Relaxed point defects in Pb3SnTe4 (P4/mmm)

Each is one defect in a periodic cell, named by the atoms that it adds and removes. Nearby atoms may have rearranged, and its site needn't be the most stable one. Unless it was free, the lattice is the bulk crystal's, which may come from another functional.

One interstitial H atom (HPb12Sn4Te16, net moment 0.2 μB), relaxed in r2SCAN+rVV10 with the lattice free:
33
Lattice="9.1609 -0.0482 0.0012 -0.0482 9.1806 -0.004 -13.6673 -13.7041 12.9021" pbc="T T T"
Pb 2.274 -2.351 3.191
Pb -2.303 -2.313 3.161
Te -0.037 -0.003 3.214
Te 4.546 -0.038 3.202
Pb 2.258 2.248 3.185
Pb -2.326 2.269 3.191
Te -0.064 4.583 3.245
Te 4.519 4.562 3.214
Te -2.292 -6.783 6.406
H 1.108 -5.707 6.4
Sn -4.54 -4.744 6.415
Sn -0.276 -4.496 6.429
Te 2.222 -2.271 6.403
Te -2.348 -2.206 6.398
Sn -4.636 -0.178 6.415
Sn 0.042 -0.123 6.411
Te -6.626 2.063 6.397
Te -9.171 -4.56 9.548
Te -4.561 -9.182 9.592
Te -9.143 -9.145 9.583
Pb -6.853 -6.889 9.614
Pb -2.277 -6.921 9.628
Te -4.587 -4.58 9.582
Pb -6.885 -2.308 9.627
Pb -2.306 -2.313 9.64
Te -6.864 -6.874 12.841
Te -6.842 -11.468 12.856
Te -11.42 -11.44 12.858
Pb -9.127 -9.191 12.865
Pb -4.569 -9.21 12.877
Te -11.447 -6.854 12.851
Pb -9.173 -4.596 12.866
Pb -4.571 -4.625 12.86

One interstitial Fe atom (FePb24Sn8Te32, net moment 2 μB), relaxed in r2SCAN+rVV10 with the lattice free:
65
Lattice="-9.1708 -9.1243 0 -9.1708 9.1243 0 0 27.3728 -12.9586" pbc="T T T"
Te -16.052 25.095 -12.93
Te -11.456 25.071 -12.93
Te -6.881 25.071 -12.93
Te -2.285 25.095 -12.93
Te -11.458 29.645 -12.945
Te -6.879 29.645 -12.945
Pb -11.575 20.521 -9.765
Pb -6.762 20.521 -9.765
Pb -11.456 15.983 -9.709
Pb -6.881 15.983 -9.709
Te -13.81 18.188 -9.653
Te -4.526 18.188 -9.653
Pb -16.058 20.521 -9.716
Pb -2.279 20.521 -9.716
Te -13.81 22.853 -9.654
Te -4.526 22.853 -9.654
Pb -11.456 25.059 -9.709
Pb -6.881 25.059 -9.709
Te -9.168 13.689 -9.629
Te -9.168 18.334 -9.629
Te -9.168 22.708 -9.629
Te -9.168 27.353 -9.629
Fe -9.168 20.521 -7.884
Sn -9.168 9.228 -6.525
Te -11.421 11.397 -6.487
Te -6.916 11.397 -6.487
Sn -9.168 13.565 -6.525
Sn -13.755 13.778 -6.531
Sn -4.582 13.778 -6.531
Te -11.54 15.926 -6.464
Te -6.797 15.926 -6.464
Te -15.968 15.991 -6.464
Te -2.369 15.991 -6.464
Sn -13.753 18.139 -6.531
Sn -4.584 18.139 -6.531
Te -11.452 20.521 -6.474
Te -6.885 20.521 -6.474
Sn -9.168 4.623 -6.426
Sn -9.168 18.17 -6.426
Te -13.743 4.554 -3.258
Te -4.593 4.554 -3.258
Te -13.764 9.115 -3.258
Te -4.573 9.115 -3.258
Pb -11.473 11.397 -3.267
Pb -6.863 11.397 -3.267
Te -9.168 -0.011 -3.198
Pb -11.44 2.272 -3.235
Pb -6.897 2.272 -3.235
Te -9.168 4.556 -3.198
Pb -16.042 6.821 -3.249
Pb -11.466 6.848 -3.249
Pb -6.871 6.848 -3.249
Pb -2.295 6.821 -3.249
Te -9.168 9.123 -3.245
Te -9.168 13.67 -3.245
Pb -9.168 -4.603 -0.06
Pb -13.746 -0.028 -0.058
Pb -4.591 -0.028 -0.058
Pb -13.746 4.572 -0.058
Pb -4.591 4.572 -0.058
Pb -9.168 9.148 -0.06
Pb -9.168 -0.003 -0.018
Te -16.032 2.272 -0.036
Te -2.305 2.272 -0.036
Pb -9.168 4.548 -0.018

One interstitial Mg atom (MgPb24Sn8Te32), relaxed in r2SCAN+rVV10 with the lattice free:
65
Lattice="-9.2504 -9.0832 0 -9.2504 9.0832 0 0 27.2497 -12.9813" pbc="T T T"
Te -11.546 25.004 -12.971
Te -6.95 25.004 -12.971
Pb -9.248 27.309 -12.953
Pb -9.248 31.732 -12.953
Te -11.546 34.037 -12.971
Te -6.95 34.037 -12.971
Te -11.552 20.437 -12.938
Te -6.944 20.437 -12.938
Pb -13.826 22.735 -12.944
Pb -4.67 22.735 -12.944
Pb -13.921 27.223 -12.944
Pb -4.575 27.223 -12.944
Te -11.601 29.521 -12.892
Te -6.895 29.521 -12.892
Pb -11.569 15.849 -9.762
Pb -6.927 15.849 -9.762
Pb -11.569 25.026 -9.762
Pb -6.927 25.026 -9.762
Te -13.863 18.16 -9.654
Te -9.248 18.152 -9.724
Te -4.633 18.16 -9.654
Pb -16.149 20.437 -9.653
Pb -11.555 20.437 -9.702
Pb -6.941 20.437 -9.702
Pb -2.347 20.437 -9.653
Te -13.863 22.714 -9.654
Te -9.248 22.723 -9.724
Te -4.633 22.714 -9.654
Te -9.248 13.61 -9.649
Te -9.248 27.264 -9.649
Sn -9.248 17.842 -6.748
Sn -9.248 23.033 -6.748
Sn -9.248 9.201 -6.503
Sn -9.248 13.507 -6.503
Sn -13.915 13.683 -6.467
Sn -4.581 13.683 -6.467
Te -16.196 15.836 -6.488
Te -2.3 15.836 -6.488
Te -11.55 15.956 -6.488
Te -6.946 15.956 -6.488
Sn -13.832 18.109 -6.467
Sn -4.664 18.109 -6.467
Te -15.926 11.354 -6.449
Te -11.499 11.354 -6.444
Te -6.997 11.354 -6.444
Te -2.57 11.354 -6.449
Mg -9.248 2.271 -5.23
Pb -11.51 6.733 -3.26
Pb -6.986 6.733 -3.26
Pb -16.236 6.892 -3.26
Pb -2.26 6.892 -3.26
Te -9.248 9.049 -3.265
Te -9.248 13.659 -3.265
Te -9.248 0.109 -3.219
Te -9.248 4.432 -3.219
Te -13.946 4.584 -3.236
Te -4.55 4.584 -3.236
Te -13.8 9.041 -3.236
Te -4.696 9.041 -3.236
Pb -11.533 11.354 -3.221
Pb -6.963 11.354 -3.221
Pb -11.851 2.271 -3.045
Pb -6.645 2.271 -3.045
Pb -9.248 -4.528 -0.07
Pb -9.248 9.069 -0.07

One interstitial Al atom (AlPb24Sn8Te32), relaxed in r2SCAN+rVV10 with the lattice free:
65
Lattice="-9.26 -9.0831 -0.0001 -9.26 9.0832 0.0002 0.0004 -27.2497 -12.9723" pbc="T T T"
Te -11.599 -29.515 -12.95
Te -6.951 -29.49 -12.95
Te -2.339 -29.49 -12.95
Te -16.22 -24.961 -12.933
Te -11.59 -24.961 -12.933
Te -6.983 -24.961 -12.913
Te -2.307 -24.961 -12.913
Te -6.951 -20.432 -12.95
Pb -16.222 -20.394 -9.759
Pb -11.588 -20.394 -9.758
Pb -6.962 -20.445 -9.759
Pb -2.328 -20.445 -9.759
Te -9.258 -27.243 -9.651
Pb -11.564 -24.961 -9.72
Pb -6.979 -24.961 -9.693
Te -13.905 -22.714 -9.701
Te -9.258 -22.68 -9.651
Te -9.292 -18.16 -9.651
Te -4.645 -18.126 -9.701
Pb -11.571 -15.878 -9.693
Pb -6.986 -15.878 -9.72
Te -9.292 -13.597 -9.651
Te -4.645 -22.683 -9.646
Te -13.905 -18.156 -9.647
Sn -4.645 -18.435 -6.724
Sn -4.645 -13.323 -6.722
Sn -9.256 -22.644 -6.511
Te -6.946 -20.308 -6.469
Sn -9.293 -18.197 -6.511
Sn -13.904 -18.058 -6.524
Te -16.132 -15.88 -6.456
Te -11.679 -15.88 -6.456
Sn -13.906 -13.7 -6.524
Sn -9.293 -13.559 -6.511
Te -6.947 -11.45 -6.469
Te -2.344 -11.448 -6.469
Te -11.604 -11.225 -6.469
Sn -9.259 -9.116 -6.511
Te -7.346 -15.878 -6.447
Te -11.204 -6.795 -6.447
Al -4.645 -15.88 -5.496
Pb -6.903 -11.407 -3.25
Pb -11.648 -11.265 -3.25
Te -4.645 -9.09 -3.26
Te -13.905 -8.943 -3.253
Te -13.905 -4.645 -3.252
Te -4.645 -4.5 -3.26
Pb -6.902 -2.181 -3.25
Te -9.342 -13.565 -3.236
Te -9.21 -9.107 -3.236
Pb -6.946 -6.795 -3.235
Pb -2.344 -6.794 -3.234
Te -9.209 -4.482 -3.236
Pb -11.647 -2.324 -3.25
Te -9.341 -0.024 -3.236
Pb -16.452 -6.794 -3.115
Pb -11.358 -6.794 -3.115
Pb -4.646 -4.512 -0.085
Pb -13.905 0.005 -0.085
Pb -9.246 -9.083 -0.011
Pb -13.906 -4.557 -0.029
Pb -9.245 -4.506 -0.011
Pb -9.306 0.001 -0.011
Pb -4.645 0.052 -0.028
Pb -9.306 4.577 -0.011

One interstitial N atom (NPb24Sn8Te32), relaxed in r2SCAN+rVV10 with the lattice free:
65
Lattice="-9.1573 -9.1243 0.0626 -9.1573 9.1242 0.0626 -27.3836 0 -12.7702" pbc="T T T"
Pb -31.951 -4.519 -12.676
Pb -31.985 -0.019 -12.681
Pb -27.39 0.036 -12.669
Pb -31.985 4.581 -12.681
Pb -36.547 -4.598 -12.606
Pb -41.108 -0.043 -12.613
Pb -36.541 0.024 -12.61
Pb -36.541 4.538 -12.61
Pb -25.066 2.281 -9.698
Te -22.752 -0.027 -9.572
Pb -29.672 -6.843 -9.478
Te -31.909 -4.536 -9.51
Te -27.379 -4.541 -9.487
Pb -29.648 -2.244 -9.47
Pb -25.121 -2.247 -9.496
Te -31.974 -0.006 -9.505
Te -27.349 0.056 -9.509
Pb -34.257 2.281 -9.522
Pb -29.716 2.281 -9.479
Te -27.349 4.506 -9.509
Te -31.974 4.568 -9.505
Pb -29.649 6.806 -9.47
Pb -34.278 -2.315 -9.434
Te -36.536 -0.021 -9.425
Te -24.488 2.281 -6.618
Te -25.162 -6.843 -6.356
Te -20.45 2.281 -6.351
Te -20.66 -6.843 -6.324
Sn -22.875 -4.414 -6.255
Te -20.493 -2.396 -6.328
Te -29.65 -2.166 -6.265
Te -25.063 -2.226 -6.311
Sn -13.718 -0.149 -6.318
Sn -18.26 0.1 -6.287
Sn -18.26 4.462 -6.287
Te -25.063 6.788 -6.311
Sn -22.714 -0.279 -6.246
Sn -22.714 4.841 -6.246
Sn -18.225 -4.988 -6.107
Sn -27.382 0.425 -6.045
N -26.28 2.281 -5.58
Pb -16.226 -6.843 -3.312
Te -13.76 -4.575 -3.259
Te -22.917 0.013 -3.196
Te -18.304 0.013 -3.2
Te -13.736 -0.031 -3.238
Pb -16.022 2.281 -3.182
Te -18.304 4.549 -3.2
Te -13.736 4.593 -3.238
Te -18.377 -4.529 -3.08
Pb -16.073 -2.279 -3.091
Pb -11.485 -2.338 -3.141
Pb -20.642 -2.225 -3.079
Te -9.22 -0.033 -3.143
Pb -20.659 2.281 -3.08
Pb -11.524 2.281 -3.095
Pb -16.073 6.841 -3.091
Te -6.875 -2.285 0.03
Te -15.986 2.281 -0.027
Te -6.886 2.281 -0.008
Te -11.458 -6.843 0.059
Te -16.033 -2.277 0.092
Te -11.433 -2.302 0.068
Te -11.455 2.281 0.078
Te -11.433 6.864 0.068

One interstitial C atom (CPb24Sn8Te32), relaxed in r2SCAN+rVV10 with the lattice free:
65
Lattice="-9.1579 -9.1061 0.0944 -9.1705 9.1185 0.0623 -27.3821 0.0412 -12.7191" pbc="T T T"
Te -34.268 6.902 -12.658
Pb -31.935 -4.476 -12.619
Te -38.818 -2.252 -12.605
Te -34.254 -2.223 -12.646
Pb -31.982 0.029 -12.635
Pb -36.539 0.054 -12.554
Pb -27.384 0.075 -12.644
Te -38.843 2.338 -12.605
Pb -36.537 4.564 -12.595
Pb -32 4.603 -12.63
Pb -36.53 -4.553 -12.547
Pb -41.103 -0.003 -12.547
Pb -25.052 2.33 -9.721
Pb -29.644 -2.193 -9.453
Te -22.731 0.009 -9.534
Pb -34.268 2.322 -9.504
Pb -29.672 -6.795 -9.407
Te -31.891 -4.465 -9.443
Te -27.378 -4.472 -9.399
Pb -34.279 -2.272 -9.364
Pb -25.134 -2.19 -9.438
Te -31.983 0.049 -9.436
Pb -29.743 2.331 -9.438
Te -27.337 4.529 -9.396
Te -31.999 4.641 -9.446
Pb -29.657 6.835 -9.433
Te -36.534 0.031 -9.315
Te -27.349 0.154 -9.338
Te -24.394 2.326 -6.677
Te -25.117 -6.735 -6.302
Te -20.771 -6.732 -6.261
Te -20.425 -2.303 -6.28
Sn -13.738 -0.138 -6.29
Sn -18.351 -0.008 -6.266
Te -20.397 2.294 -6.3
Sn -18.215 4.443 -6.289
Te -25.061 6.758 -6.258
Sn -22.92 -4.566 -6.204
Te -29.665 -2.083 -6.197
Te -25.187 -1.95 -6.232
Sn -22.682 -0.232 -6.208
Sn -22.703 4.881 -6.201
Sn -27.439 4.063 -6.066
Sn -27.334 0.299 -6.043
C -26.221 2.21 -5.666
Pb -16.296 -6.867 -3.367
Te -13.785 -4.578 -3.233
Te -13.757 -0.013 -3.2
Te -22.935 0.069 -3.152
Pb -16.05 2.281 -3.179
Te -13.763 4.622 -3.207
Pb -11.509 -2.347 -3.091
Pb -20.665 -2.217 -3.061
Te -18.312 0.03 -3.091
Te -9.27 -0.027 -3.095
Pb -11.536 2.279 -3.063
Te -18.318 4.586 -3.124
Pb -16.086 6.854 -3.061
Te -18.402 -4.5 -3.031
Pb -16.09 -2.283 -3.043
Pb -20.669 2.297 -3.045
Te -2.267 -2.232 0.022
Te -15.984 2.304 -0.033
Te -6.895 2.289 0.028
Te -11.459 -6.809 0.111
